Relaxed structures from a DFT study of the reaction In (adatom) + Si (top layer) → In (top layer) + Si (adatom) (incorporation of an adatom) on clean Si(001)-2×1, strained by +1.5% in its plane

They can include metastable forms and reference structures, such as a clean host or a free molecule. Learned potentials proposed many of the starting structures, and made any amorphous part.

A slab (H32InSi112, net moment 1 μB), relaxed in r2SCAN+rVV10 with the first 64 atoms held:
145
Lattice="15.6054 0 0 0 15.6054 0 0 0 25" pbc="T T F"
H 1.951 0.807 6
H 5.852 0.807 6
H 9.753 0.807 6
H 13.655 0.807 6
H 1.951 3.094 6
H 5.852 3.094 6
H 9.753 3.094 6
H 13.655 3.094 6
H 1.951 4.708 6
H 5.852 4.708 6
H 9.753 4.708 6
H 13.655 4.708 6
H 1.951 6.996 6
H 5.852 6.996 6
H 9.753 6.996 6
H 13.655 6.996 6
H 1.951 8.61 6
H 5.852 8.61 6
H 9.753 8.61 6
H 13.655 8.61 6
H 1.951 10.897 6
H 5.852 10.897 6
H 9.753 10.897 6
H 13.655 10.897 6
H 1.951 12.511 6
H 5.852 12.511 6
H 9.753 12.511 6
H 13.655 12.511 6
H 1.951 14.798 6
H 5.852 14.798 6
H 9.753 14.798 6
H 13.655 14.798 6
Si 1.951 1.951 6.955
Si 5.852 1.951 6.955
Si 9.753 1.951 6.955
Si 13.655 1.951 6.955
Si 1.951 5.852 6.955
Si 5.852 5.852 6.955
Si 9.753 5.852 6.955
Si 13.655 5.852 6.955
Si 1.951 9.753 6.955
Si 5.852 9.753 6.955
Si 9.753 9.753 6.955
Si 13.655 9.753 6.955
Si 1.951 13.655 6.955
Si 5.852 13.655 6.955
Si 9.753 13.655 6.955
Si 13.655 13.655 6.955
Si 0 1.951 8.3
Si 3.901 1.951 8.3
Si 7.803 1.951 8.3
Si 11.704 1.951 8.3
Si 0 5.852 8.3
Si 3.901 5.852 8.3
Si 7.803 5.852 8.3
Si 11.704 5.852 8.3
Si 0 9.753 8.3
Si 3.901 9.753 8.3
Si 7.803 9.753 8.3
Si 11.704 9.753 8.3
Si 0 13.655 8.3
Si 3.901 13.655 8.3
Si 7.803 13.655 8.3
Si 11.704 13.655 8.3
Si 3.947 -0.001 9.635
Si 7.775 0.003 9.645
Si 11.762 0 9.631
Si 15.593 0.001 9.644
Si 3.909 3.898 9.637
Si 7.762 3.9 9.635
Si 11.72 3.9 9.639
Si 15.555 3.902 9.638
Si 3.96 7.805 9.641
Si 15.586 7.803 9.639
Si 3.917 11.708 9.637
Si 7.753 11.702 9.647
Si 15.547 11.705 9.634
Si 7.8 7.802 9.659
Si 11.754 7.801 9.657
Si 11.722 11.703 9.651
Si 1.98 0.014 10.899
Si 1.925 3.917 10.899
Si 9.736 3.927 10.901
Si 1.976 7.804 10.879
Si 9.784 7.807 10.942
Si 1.923 11.706 10.874
Si 9.732 11.686 10.907
Si 9.78 15.603 10.871
Si 5.831 3.878 11.042
Si 13.633 3.887 11.062
Si 5.879 7.815 11.082
Si 13.685 7.804 11.086
Si 5.821 11.71 11.075
Si 13.64 11.698 11.083
Si 5.853 15.597 11.079
Si 13.678 15.59 11.07
Si 1.932 1.97 12.215
Si 9.761 1.96 12.176
Si 1.922 5.872 12.204
Si 1.918 9.752 12.175
Si 1.937 13.656 12.193
Si 9.758 13.662 12.184
Si 9.752 5.835 12.273
Si 9.738 9.765 12.265
Si 13.66 1.929 12.445
Si 5.858 5.819 12.404
Si 13.669 5.828 12.445
Si 5.793 1.946 12.462
Si 5.865 9.776 12.481
Si 13.669 9.759 12.488
Si 13.654 13.649 12.476
Si 5.834 13.657 12.483
Si 11.613 1.832 13.683
Si 7.864 1.912 13.654
Si 0.076 2.06 13.715
Si 0.099 5.78 13.698
Si 7.838 5.771 13.705
Si 3.84 5.899 13.653
Si 0.145 9.835 13.718
Si 3.774 9.757 13.667
Si 7.884 9.925 13.745
Si 0.103 13.556 13.717
Si 7.906 13.563 13.701
Si 11.59 13.736 13.701
Si 3.771 13.777 13.722
Si 3.756 1.905 13.755
Si 11.679 6.025 13.754
Si 11.639 9.62 13.765
Si 0.958 0.018 14.427
Si 10.895 3.933 14.411
Si 10.713 11.672 14.426
Si 8.828 15.554 14.42
Si 2.838 3.955 14.504
Si 2.844 11.753 14.461
Si 8.598 3.841 14.712
Si 0.604 7.788 14.856
Si 3.263 7.797 14.9
In 8.889 7.833 14.879
Si 3.187 0.024 15.117
Si 0.625 11.702 15.143
Si 8.482 11.757 15.108
Si 11.057 15.597 15.121
Si 0.58 3.927 15.168
Si 11.483 7.812 15.326
Si 1.904 6.705 16.39

A slab (H32InSi112, net moment 1 μB), relaxed in r2SCAN+rVV10 with the first 64 atoms held:
145
Lattice="15.6054 0 0 0 15.6054 0 0 0 25" pbc="T T F"
H 1.951 0.807 6
H 5.852 0.807 6
H 9.753 0.807 6
H 13.655 0.807 6
H 1.951 3.094 6
H 5.852 3.094 6
H 9.753 3.094 6
H 13.655 3.094 6
H 1.951 4.708 6
H 5.852 4.708 6
H 9.753 4.708 6
H 13.655 4.708 6
H 1.951 6.996 6
H 5.852 6.996 6
H 9.753 6.996 6
H 13.655 6.996 6
H 1.951 8.61 6
H 5.852 8.61 6
H 9.753 8.61 6
H 13.655 8.61 6
H 1.951 10.897 6
H 5.852 10.897 6
H 9.753 10.897 6
H 13.655 10.897 6
H 1.951 12.511 6
H 5.852 12.511 6
H 9.753 12.511 6
H 13.655 12.511 6
H 1.951 14.798 6
H 5.852 14.798 6
H 9.753 14.798 6
H 13.655 14.798 6
Si 1.951 1.951 6.955
Si 5.852 1.951 6.955
Si 9.753 1.951 6.955
Si 13.655 1.951 6.955
Si 1.951 5.852 6.955
Si 5.852 5.852 6.955
Si 9.753 5.852 6.955
Si 13.655 5.852 6.955
Si 1.951 9.753 6.955
Si 5.852 9.753 6.955
Si 9.753 9.753 6.955
Si 13.655 9.753 6.955
Si 1.951 13.655 6.955
Si 5.852 13.655 6.955
Si 9.753 13.655 6.955
Si 13.655 13.655 6.955
Si 0 1.951 8.3
Si 3.901 1.951 8.3
Si 7.803 1.951 8.3
Si 11.704 1.951 8.3
Si 0 5.852 8.3
Si 3.901 5.852 8.3
Si 7.803 5.852 8.3
Si 11.704 5.852 8.3
Si 0 9.753 8.3
Si 3.901 9.753 8.3
Si 7.803 9.753 8.3
Si 11.704 9.753 8.3
Si 0 13.655 8.3
Si 3.901 13.655 8.3
Si 7.803 13.655 8.3
Si 11.704 13.655 8.3
Si 3.959 -0.001 9.633
Si 11.763 0.005 9.646
Si 15.582 0.003 9.65
Si 3.902 3.893 9.627
Si 7.745 3.899 9.642
Si 11.717 3.9 9.64
Si 15.558 3.89 9.617
Si 3.964 7.807 9.638
Si 15.603 7.813 9.623
Si 3.914 11.709 9.638
Si 15.542 11.704 9.639
Si 7.798 0.006 9.655
Si 7.784 7.808 9.651
Si 11.743 7.803 9.652
Si 7.763 11.694 9.664
Si 11.719 11.699 9.654
Si 1.981 0 10.877
Si 9.796 0.022 10.914
Si 1.915 3.898 10.875
Si 9.726 3.901 10.899
Si 1.983 7.805 10.875
Si 9.761 7.811 10.929
Si 1.917 11.708 10.877
Si 9.748 11.667 10.943
Si 13.653 3.872 11.037
Si 13.698 7.832 11.039
Si 13.673 0.012 11.104
Si 5.802 3.88 11.053
Si 5.873 7.815 11.09
Si 5.818 11.713 11.078
Si 13.629 11.707 11.091
Si 5.871 15.597 11.077
Si 1.948 1.95 12.185
Si 9.804 1.979 12.245
Si 9.656 5.842 12.205
Si 1.925 5.852 12.176
Si 1.949 9.756 12.181
Si 1.95 13.658 12.187
Si 9.777 13.657 12.195
Si 13.716 5.851 12.337
Si 9.752 9.722 12.318
Si 5.766 5.821 12.421
Si 5.821 1.939 12.466
Si 13.648 1.969 12.507
Si 5.833 9.785 12.484
Si 13.67 9.753 12.486
Si 5.852 13.66 12.487
Si 13.659 13.657 12.488
Si 11.656 5.867 13.457
Si 3.772 1.843 13.719
Si 7.887 1.946 13.689
Si 0.116 2.061 13.712
Si 0.084 5.749 13.696
Si 7.77 5.681 13.652
Si 3.748 5.948 13.693
Si 3.773 9.653 13.711
Si 0.123 9.86 13.708
Si 0.117 13.556 13.715
Si 7.935 13.596 13.699
Si 11.601 13.744 13.721
Si 3.782 13.759 13.717
Si 11.604 1.967 13.796
Si 11.675 9.594 13.833
Si 7.849 9.969 13.754
Si 0.993 0.006 14.443
Si 2.875 3.897 14.428
Si 0.979 7.796 14.426
Si 2.892 11.706 14.437
Si 8.855 15.592 14.437
Si 10.727 11.677 14.474
Si 8.587 3.86 14.811
In 8.593 7.785 14.796
Si 10.971 4.02 14.904
Si 11.069 0.02 15.111
Si 0.647 3.913 15.123
Si 11.168 7.592 15.081
Si 3.213 7.794 15.116
Si 0.665 11.707 15.133
Si 8.499 11.785 15.099
Si 3.221 15.602 15.137
Si 12.434 5.681 15.761
